Relaxed structures: Pm-3m YZn(110) on P63/mcm Y5Si3(10-10)

3 cells of YZn(110) on 1 of Y5Si3(10-10), with [1-11] along [0001]; the film is strained by +3.6% and −3.1% in the plane and −0.1% along its normal. The learned potential PET-MAD placed the film on the substrate, for up to three pairs of terminations. DFT then relaxed up to 6 Å on each side of the interface, with the rest of the substrate held and the rest of the film rigid, and the same atoms of each slab alone.

The interface (12 Si, 35 Y and 15 Zn atoms), relaxed in r2SCAN+rVV10:
62
Lattice="6.3778 0 0 0 8.4368 0 0 0 38.4" pbc="T T F"
Y 4.783 1.085 6.743
Y 1.597 7.353 6.741
Y 0.003 4.222 7.317
Y 3.196 4.218 7.31
Si 1.6 1.629 7.586
Si 4.782 6.803 7.591
Si 4.784 2.568 9.243
Si 1.601 5.871 9.244
Y 0.002 -0.001 9.684
Y 3.192 0.003 9.685
Y 1.594 3.181 10.341
Y 4.782 5.257 10.342
Si 1.594 0.895 12.114
Y 4.783 2.165 12.114
Y 1.594 6.272 12.114
Si 4.783 7.542 12.114
Y 1.594 3.192 13.893
Y 4.783 5.245 13.893
Y 0 0 14.55
Y 3.189 0 14.55
Si 4.824 2.554 14.988
Si 1.553 5.883 14.988
Si 1.581 1.64 16.584
Si 4.796 6.799 16.584
Y 3.189 4.22 16.864
Y 0 4.22 17.071
Y 4.765 1.048 17.64
Y 1.609 7.391 17.638
Si 4.648 3.303 19.348
Si 1.729 5.139 19.347
Y 1.697 2.135 19.396
Y 4.678 6.306 19.396
Zn 3.186 4.222 21.38
Y 4.43 1.325 21.561
Y 0 4.225 21.623
Y 1.953 7.126 21.558
Zn 1.038 1.383 22.065
Zn 5.36 7.074 22.057
Zn 3.177 0.016 24.074
Zn 5.446 2.844 24.15
Y 2.262 2.863 24.135
Zn 0.932 5.628 24.145
Y 4.121 5.611 24.131
Y 6.373 0.018 24.409
Zn 1.062 1.422 26.72
Y 4.251 1.422 26.72
Zn 3.188 4.234 26.72
Y 6.377 4.234 26.72
Y 2.125 7.046 26.72
Zn 5.314 7.046 26.72
Y 0.003 0.019 29.209
Y 2.129 2.832 29.209
Y 4.255 5.644 29.209
Zn 3.191 0.017 29.251
Zn 5.317 2.829 29.251
Zn 1.065 5.641 29.251
Zn 1.067 1.417 31.662
Y 4.252 1.415 31.689
Y 0 4.228 31.689
Zn 3.193 4.229 31.662
Y 2.126 7.04 31.689
Zn 5.319 7.041 31.662

The strained slab of Pm-3m YZn(110) alone (15 Y and 15 Zn atoms), relaxed in r2SCAN+rVV10:
30
Lattice="6.3778 0 0 0 8.4368 0 0 0 23.04" pbc="T T F"
Y 4.257 1.424 6.547
Y 6.377 4.24 6.55
Y 2.135 7.048 6.547
Zn 1.074 1.426 6.581
Zn 3.186 4.23 6.582
Zn 5.323 7.05 6.583
Y 0.002 0.016 9.038
Zn 3.197 0.019 8.988
Y 2.125 2.829 9.04
Zn 5.32 2.83 8.989
Zn 1.07 5.644 8.988
Y 4.252 5.641 9.039
Zn 1.062 1.427 11.524
Y 4.251 1.427 11.524
Zn 3.188 4.24 11.524
Y 6.377 4.24 11.524
Y 2.125 7.052 11.524
Zn 5.314 7.052 11.524
Y 0.003 0.025 14.013
Y 2.129 2.837 14.013
Y 4.255 5.649 14.013
Zn 3.191 0.022 14.055
Zn 5.317 2.835 14.055
Zn 1.065 5.647 14.055
Zn 1.066 1.422 16.466
Y 4.252 1.421 16.493
Y 0 4.233 16.493
Zn 3.192 4.234 16.466
Y 2.126 7.046 16.493
Zn 5.318 7.047 16.466

The interface (12 Si, 35 Y and 15 Zn atoms), relaxed in r2SCAN+rVV10:
62
Lattice="6.3778 0 0 0 8.4368 0 0 0 38.4" pbc="T T F"
Si 4.792 2.404 6.666
Si 1.608 6.027 6.669
Y 3.188 0.005 7.076
Y 6.377 8.428 7.076
Y 1.579 3.236 7.507
Y 4.765 5.195 7.506
Si 1.591 0.955 9.434
Si 4.777 7.477 9.433
Y 4.781 2.166 9.467
Y 1.593 6.266 9.466
Y 1.59 3.198 11.22
Y 4.784 5.238 11.219
Y 0 0 11.875
Y 3.189 0 11.875
Si 4.783 2.557 12.318
Si 1.594 5.88 12.318
Si 1.594 1.662 13.868
Si 4.783 6.775 13.868
Y 0 4.218 14.311
Y 3.189 4.218 14.311
Y 4.761 1.041 14.967
Y 1.616 7.396 14.968
Y 1.488 2.002 16.724
Y 4.888 6.433 16.722
Si 4.914 3.323 16.754
Si 1.459 5.111 16.754
Y 4.706 1.089 18.693
Y 1.658 7.345 18.694
Y 3.188 4.221 18.876
Y 6.374 4.214 19.345
Si 1.543 1.633 19.52
Si 4.841 6.801 19.514
Zn 3.171 0.017 21.477
Zn 5.047 2.77 21.6
Zn 1.302 5.69 21.598
Y 6.367 0.013 21.736
Y 2.126 2.83 22.008
Y 4.225 5.635 22.005
Y 6.36 4.227 24.241
Y 4.255 1.373 24.255
Y 2.091 7.08 24.254
Zn 0.998 1.386 24.356
Zn 3.175 4.228 24.394
Zn 5.358 7.071 24.356
Zn 3.171 0.014 26.797
Y 6.36 0.014 26.797
Y 2.108 2.826 26.797
Zn 5.297 2.826 26.797
Zn 1.045 5.638 26.797
Y 4.234 5.638 26.797
Zn 1.048 1.421 29.327
Y 4.238 1.423 29.285
Zn 3.174 4.233 29.327
Y 6.364 4.236 29.285
Y 2.112 7.048 29.285
Zn 5.3 7.046 29.327
Zn 3.176 0.008 31.738
Zn 5.301 2.821 31.738
Zn 1.05 5.633 31.738
Y 6.361 0.007 31.765
Y 2.109 2.82 31.765
Y 4.235 5.632 31.765

The interface (12 Si, 35 Y and 15 Zn atoms), relaxed in r2SCAN+rVV10:
62
Lattice="6.3778 0 0 0 8.4368 0 0 0 38.4" pbc="T T F"
Y 1.583 2.402 6.698
Y 4.789 6.036 6.7
Si 4.778 3.218 6.89
Si 1.592 5.213 6.895
Y 4.781 1.034 8.533
Y 1.592 7.401 8.535
Y 0.001 4.215 9.231
Y 3.19 4.219 9.229
Si 1.6 1.646 9.518
Si 4.784 6.79 9.521
Si 4.783 2.544 11.192
Si 1.594 5.892 11.193
Y 0 0 11.611
Y 3.189 0 11.611
Y 1.594 3.192 12.268
Y 4.783 5.245 12.268
Si 1.594 0.895 14.046
Y 4.783 2.165 14.046
Y 1.594 6.272 14.046
Si 4.783 7.542 14.046
Y 1.535 3.157 15.826
Y 4.848 5.282 15.825
Y 0 0.004 16.508
Y 3.19 8.435 16.511
Si 4.867 2.569 16.89
Si 1.507 5.87 16.89
Y 3.192 4.227 18.602
Si 1.612 1.658 18.668
Si 4.776 6.785 18.662
Y 0.002 4.216 19.045
Y 4.645 1.115 19.48
Y 1.731 7.327 19.478
Y 2.03 2.708 21.581
Y 4.374 5.759 21.578
Zn 5.13 2.922 21.736
Zn 1.262 5.536 21.739
Zn 3.196 0.011 21.995
Y 0.014 0.018 22.114
Zn 3.206 4.232 23.99
Y 0.01 4.226 24.225
Zn 1.274 1.456 24.295
Y 4.29 1.468 24.315
Y 2.104 6.986 24.315
Zn 5.122 6.999 24.292
Y 0.009 0.01 26.771
Zn 3.198 0.01 26.771
Y 2.135 2.823 26.771
Zn 5.324 2.823 26.771
Zn 1.073 5.635 26.771
Y 4.261 5.635 26.771
Zn 1.075 1.418 29.301
Y 4.265 1.42 29.259
Y 0.013 4.232 29.259
Zn 3.201 4.23 29.301
Y 2.139 7.045 29.259
Zn 5.327 7.042 29.301
Y 0.011 0.004 31.739
Zn 3.203 0.005 31.712
Y 2.136 2.816 31.739
Zn 5.329 2.817 31.712
Zn 1.077 5.63 31.712
Y 4.262 5.629 31.739
